Relaxed structures: amorphous Co65Nb20Hf10Si5

A learned potential made each cell by melting and quenching, and DFT then relaxed it at 0 K.

A cell of the glass, with its volume free (Co64Hf10Nb20Si5), relaxed in r2SCAN:
99
Lattice="10.9316 0 0 0 10.9316 0 0 0 10.9316" pbc="T T T"
Co 0.944 6.138 0.001
Co 3.013 9.551 0.284
Co 4.725 0.446 0.363
Hf 2.395 1.217 0.43
Co 6.945 1.966 0.467
Co 10.352 7.792 0.737
Hf 0.527 3.687 0.95
Co 4.558 5.536 0.878
Co 0.482 10.42 0.928
Co 6.73 7.961 1.093
Nb 9.164 1.115 1.392
Co 8.815 9.243 1.572
Co 5.857 3.747 1.722
Co 8.539 6.699 1.655
Co 3.092 3.456 1.818
Co 2.381 5.815 1.844
Hf 8.479 4.002 1.851
Hf 6.451 10.443 1.969
Nb 1.479 8.232 2.103
Hf 4.527 7.852 2.247
Co 10.841 5.846 2.272
Co 3.954 10.284 2.403
Nb 4.682 1.789 2.5
Co 6.507 5.902 2.569
Co 7.213 1.958 3.029
Co 1.867 10.638 2.987
Nb 0.908 1.987 3.107
Co 9.97 7.86 3.233
Nb 10.412 10.283 3.323
Nb 4.34 4.952 3.485
Co 10.264 3.83 3.737
Co 1.677 4.545 3.691
Hf 7.367 8.022 3.803
Co 8.087 10.666 3.801
Co 8.867 5.77 3.89
Co 2.604 6.93 3.987
Nb 7.069 4.011 4.386
Si 3.155 9.247 4.442
Co 5.487 9.823 4.351
Si 3.109 2.81 4.517
Co 3.634 0.527 4.744
Co 0.967 8.788 4.745
Nb 0.275 6.351 4.914
Co 4.732 7.56 4.967
Hf 9.148 1.75 5.078
Co 1.312 1.153 5.246
Nb 5.931 1.353 5.213
Co 9.397 8.505 5.542
Co 4.869 3.581 5.833
Co 5.878 5.819 5.822
Co 10.665 10.533 5.771
Co 7.486 10.215 5.88
Co 9.414 4.179 6.006
Nb 3.166 5.362 5.978
Hf 0.838 3.505 6.081
Nb 8.237 6.177 6.225
Co 2.631 7.85 6.318
Co 6.705 8.141 6.39
Co 2.181 10.283 6.665
Co 7.19 3.576 6.794
Hf 4.79 9.897 6.944
Nb 3.171 1.726 7.014
Co 10.704 6.001 7.232
Co 7.392 1.128 7.282
Co 4.599 7.292 7.406
Nb 0.429 8.666 7.416
Co 9.145 10.448 7.427
Nb 0.212 1.023 7.772
Co 9.186 2.671 7.829
Co 5.339 2.383 7.87
Si 5.552 4.78 7.894
Co 8.885 7.91 7.853
Co 3.347 4.059 8.124
Nb 2.003 6.299 8.422
Co 6.675 6.856 8.408
Co 7.231 9.445 8.419
Co 8.598 5.207 8.637
Co 3.009 8.759 8.675
Nb 0.09 4.085 8.948
Co 3.632 0.192 9.034
Co 1.953 2.508 9.164
Si 7.192 3.079 9.186
Co 10.363 6.965 9.32
Co 1.44 10.573 9.345
Nb 6.071 0.614 9.354
Co 8.598 1.051 9.492
Co 4.438 6.001 9.463
Hf 9.83 9.788 9.875
Nb 5.313 8.56 10.098
Co 8.19 7.589 10.166
Co 1.147 8.426 10.172
Nb 4.687 3.139 10.336
Co 10.829 1.497 10.392
Co 9.105 3.26 10.413
Co 2.61 4.586 10.48
Nb 6.813 5.375 10.606
Co 7.466 10.028 10.72
Co 9.581 5.532 10.915
Si 3.043 7.198 10.868

A cell of the glass, with its volume free (Co66Hf10Nb20Si5), relaxed in r2SCAN:
101
Lattice="10.9913 0 0 0 10.9913 0 0 0 10.9913" pbc="T T T"
Co 8.804 5.619 0.12
Nb 9.694 0.296 0.191
Co 3.245 10.314 0.22
Co 5.772 2.506 0.296
Co 6.421 4.828 0.277
Co 0.764 9.547 0.269
Co 7.299 9.556 0.361
Nb 4.236 6.362 0.813
Co 6.942 7.086 0.764
Co 9.95 2.867 1.064
Hf 9.445 8.187 1.093
Co 7.595 1.277 1.186
Co 3.319 1.807 1.539
Nb 5.291 10.936 1.538
Nb 1.944 4.383 1.584
Co 0.638 1.36 1.667
Nb 1.336 7.348 1.838
Si 4.758 4.026 1.945
Co 10.429 5.484 1.916
Co 3.704 8.475 1.927
Hf 7.923 3.823 2.282
Si 8.049 10.329 2.313
Co 10.428 10.092 2.514
Hf 2.124 10.351 2.644
Co 5.664 2.103 2.655
Co 6.075 5.767 2.652
Co 8.233 6.463 2.689
Nb 6.198 8.343 2.764
Co 9.181 1.291 2.987
Hf 0.04 3.27 3.538
Co 3.164 3.452 3.482
Co 10.383 7.578 3.543
Nb 3.499 6.123 3.636
Co 1.911 1.558 3.818
Co 0.992 5.728 3.987
Co 4.32 9.445 4.022
Co 9.635 5.42 4.214
Co 2.037 8.097 4.186
Co 6.546 10.777 4.224
Nb 4.242 0.968 4.282
Si 7.217 2.043 4.27
Co 10.822 0.659 4.485
Nb 5.311 3.894 4.632
Nb 8.688 9.464 4.649
Co 7.418 4.911 4.683
Si 0.268 9.386 4.661
Co 5.598 6.594 4.779
Co 9.076 3.2 4.942
Co 8.032 7.093 4.959
Co 8.593 0.865 5.632
Co 6.335 8.65 5.561
Hf 2.372 3.227 5.904
Co 0.005 4.438 5.907
Hf 1.981 0.038 6.022
Co 5.944 1.471 6.054
Co 1.894 6.159 6.122
Nb 10.553 7.161 6.093
Hf 3.69 8.067 6.152
Co 3.974 5.331 6.294
Co 4.772 10.351 6.355
Co 8.84 5.359 6.654
Co 1.216 8.777 6.732
Co 10.044 10.236 6.747
Nb 10.616 2.026 6.78
Nb 7.56 3.095 6.909
Nb 6.359 6.065 7.041
Co 4.98 3.448 7.072
Co 8.425 8.099 7.128
Co 3.919 1.334 7.328
Hf 7.258 10.488 7.292
Co 5.635 8.37 7.937
Hf 0.953 4.675 8.236
Co 1.837 1.738 8.264
Co 9.601 3.781 8.311
Co 8.86 1.212 8.443
Co 1.535 7.187 8.436
Co 6.09 1.817 8.52
Co 3.242 3.71 8.579
Co 0.145 0.01 8.727
Co 9.787 6.248 8.689
Nb 3.736 6.339 8.694
Co 5.028 10.542 8.715
Hf 2.607 9.746 8.768
Nb 10.656 8.594 8.912
Co 7.736 5.069 8.975
Co 5.682 4.001 9.171
Co 8.745 9.968 9.323
Nb 7.772 7.712 9.439
Co 10.743 2.233 9.622
Co 5.817 6.389 9.642
Nb 3.966 1.493 9.994
Co 6.898 0.398 10.058
Nb 8.062 2.906 10.196
Co 2.126 5.533 10.397
Co 1.751 3.011 10.468
Nb 5.103 8.759 10.493
Si 1.471 0.693 10.556
Co 10.755 4.469 10.583
Co 0.187 6.812 10.615
Co 2.476 7.972 10.631
Co 3.939 4.007 10.798

A cell of the glass, with its volume free (Co64Hf10Nb20Si5), relaxed in r2SCAN:
99
Lattice="10.9431 0 0 0 10.9431 0 0 0 10.9431" pbc="T T T"
Nb 2.418 9.128 0.143
Nb 2.839 1.353 0.397
Co 0.988 3.032 0.605
Co 7.662 4.712 0.654
Co 0.693 6.853 0.726
Hf 5.624 0.432 0.894
Nb 5.007 8.054 0.887
Co 5.105 3.082 0.954
Co 10.459 4.923 1.075
Co 7.303 9.103 1.114
Nb 9.173 7.248 1.443
Co 7.641 2.397 1.459
Co 4.562 5.419 1.7
Co 1.213 10.463 1.666
Co 6.765 6.619 1.821
Co 9.757 9.845 1.895
Nb 10.208 1.475 2.018
Co 3.051 3.617 2.083
Co 7.777 0.142 2.275
Si 0.689 8.368 2.388
Nb 2.39 6.228 2.45
Co 1.89 1.59 2.619
Co 8.904 4.476 2.623
Co 3.059 8.646 2.658
Co 3.517 10.887 2.682
Co 4.432 2.014 2.985
Hf 0.72 3.854 3.143
Hf 6.344 4.09 3.143
Co 5.542 9.817 3.116
Co 10.843 6.252 3.364
Co 7.548 8.682 3.37
Co 8.678 2.417 3.742
Hf 4.995 6.938 3.867
Co 10.003 8.429 3.941
Nb 6.539 1.222 4.094
Co 3.809 4.48 4.109
Nb 8.148 6.396 4.095
Hf 1.252 10.437 4.224
Co 0.102 1.719 4.349
Nb 9.013 10.6 4.421
Co 1.595 7.954 4.694
Co 3.889 9.098 4.807
Nb 2.596 2.28 4.851
Co 4.345 0.348 5.147
Nb 9.746 4.437 5.174
Co 6.586 9.874 5.318
Co 5.077 2.859 5.407
Nb 1.802 5.603 5.446
Co 6.439 5.137 5.478
Co 10.39 6.885 5.737
Co 7.561 3.062 5.847
Si 8.473 8.348 5.83
Co 6.203 7.647 5.999
Co 0.737 3.403 6.212
Si 4.385 5.369 6.162
Co 10.709 9.373 6.158
Hf 9.714 1.603 6.361
Co 6.347 1.066 6.621
Co 3.744 7.565 6.618
Co 2.384 9.749 6.567
Co 1.354 0.897 6.659
Co 3.141 3.572 6.943
Nb 8.14 5.818 7.082
Co 1.327 7.623 7.112
Co 3.905 1.335 7.264
Nb 4.986 9.769 7.387
Hf 8.131 10.367 7.659
Nb 5.786 3.525 7.766
Co 9.498 3.619 7.763
Nb 0.1 5.325 7.895
Co 5.74 6.077 7.914
Nb 9.806 7.879 8.126
Co 7.113 8.076 8.148
Co 7.879 2.076 8.375
Hf 3.046 5.677 8.467
Si 2.844 8.645 8.559
Nb 0.381 10.099 8.574
Co 2.549 0.242 8.848
Co 10.122 1.343 8.816
Hf 1.413 2.662 8.766
Si 5.976 0.844 8.973
Co 7.723 4.681 9.196
Co 4.824 7.76 9.317
Co 4.239 2.436 9.505
Co 1.067 7.388 9.46
Co 6.466 9.547 9.861
Co 4.296 10.292 9.871
Co 9.654 6.155 10.081
Co 8.688 8.81 10.115
Co 1.052 5.047 10.218
Co 7.217 6.977 10.179
Co 6.705 2.712 10.271
Nb 5.399 5.223 10.339
Nb 9.581 3.28 10.354
Hf 8.553 0.364 10.647
Co 0.386 0.671 10.716
Co 3.074 4.081 10.798
Co 3.026 6.52 10.919
Co 10.792 9.009 10.89

A cell of the glass, with its volume free (Co66Hf10Nb20Si5), relaxed in r2SCAN:
101
Lattice="10.9864 0 0 0 10.9864 0 0 0 10.9864" pbc="T T T"
Co 0.474 10.167 0.237
Co 6.523 0.531 0.296
Nb 2.739 3.498 0.252
Co 2.411 6.58 0.558
Co 4.419 10.158 0.553
Co 4.457 1.561 0.758
Co 8.023 7.976 0.797
Co 7.148 2.909 1.048
Hf 9.643 3.745 1.136
Nb 2.161 0.852 1.163
Co 5.258 7.621 1.176
Nb 7.063 5.499 1.296
Co 10.752 1.391 1.358
Hf 2.408 8.921 1.353
Co 10.276 8.158 1.505
Co 5.084 3.838 1.576
Co 6.433 9.641 1.599
Si 0.479 6.128 1.864
Nb 8.324 1.009 1.968
Co 9.117 6.086 2.355
Co 1.085 3.533 2.516
Hf 3.298 5.397 2.476
Co 3.451 2.562 2.738
Co 8.548 9.614 2.658
Co 3.977 0.008 2.849
Co 5.756 1.781 2.801
Nb 10.771 10.344 2.803
Co 1.83 7.521 3.218
Co 5.724 5.87 3.297
Co 10.043 2.352 3.36
Nb 7.314 7.706 3.446
Nb 7.529 3.539 3.465
Nb 4.44 8.211 3.529
Co 1.574 1.469 3.662
Si 10.032 4.584 3.849
Hf 6.291 10.596 3.997
Nb 10.3 7.558 4.127
Co 5.037 3.815 4.156
Co 1.13 5.456 4.173
Nb 2.058 9.987 4.322
Co 8.421 0.897 4.544
Co 2.673 3.721 4.67
Co 8.176 5.616 4.762
Co 3.485 6.122 4.829
Co 10.656 0.936 5.021
Nb 4.037 1.536 5.122
Si 8.707 9.607 5.073
Co 0.522 3.204 5.207
Co 6.561 1.916 5.408
Co 1.413 7.518 5.525
Co 4.187 10.05 5.501
Co 10.978 9.705 5.588
Co 9.025 3.182 5.656
Nb 5.886 6.298 5.784
Co 6.245 8.775 5.802
Co 10.402 5.607 5.958
Co 6.773 4.054 6.066
Co 8.268 7.533 6.066
Si 3.63 7.923 6.141
Co 4.362 4.319 6.354
Nb 1.86 5.36 6.767
Hf 1.183 0.913 6.947
Co 2.128 9.581 6.871
Co 2.677 2.845 7.029
Nb 6.088 10.954 7.063
Hf 10.565 7.947 7.247
Hf 9.267 0.367 7.287
Co 3.614 0.449 7.424
Co 10.643 3.379 7.365
Co 5.109 2.355 7.558
Hf 8.493 5.625 7.773
Co 8.007 9.167 7.819
Co 4.164 6.449 7.858
Co 4.408 9.088 7.938
Nb 7.789 2.724 7.969
Co 6.315 7.5 7.993
Co 6.021 4.798 8.227
Co 2.028 7.74 8.188
Co 0.037 5.816 8.608
Co 3.757 4.096 8.673
Co 0.031 10.033 8.691
Si 1.379 3.714 8.905
Co 7.31 0.424 9.076
Co 2.953 1.835 9.36
Co 2.365 5.812 9.407
Co 9.034 7.898 9.438
Co 4.828 0.341 9.482
Co 9.924 3.877 9.509
Nb 2.409 10.221 9.48
Hf 0.101 1.48 9.848
Nb 5.65 2.749 9.999
Co 7.111 6.618 10.017
Co 3.646 8.03 10.031
Nb 6.165 9.098 9.954
Co 7.721 4.273 10.071
Nb 0.524 7.748 10.274
Co 8.543 1.891 10.408
Hf 4.749 5.674 10.503
Nb 9.059 10.189 10.647
Co 9.439 6.079 10.817
Co 0.682 4.921 10.899
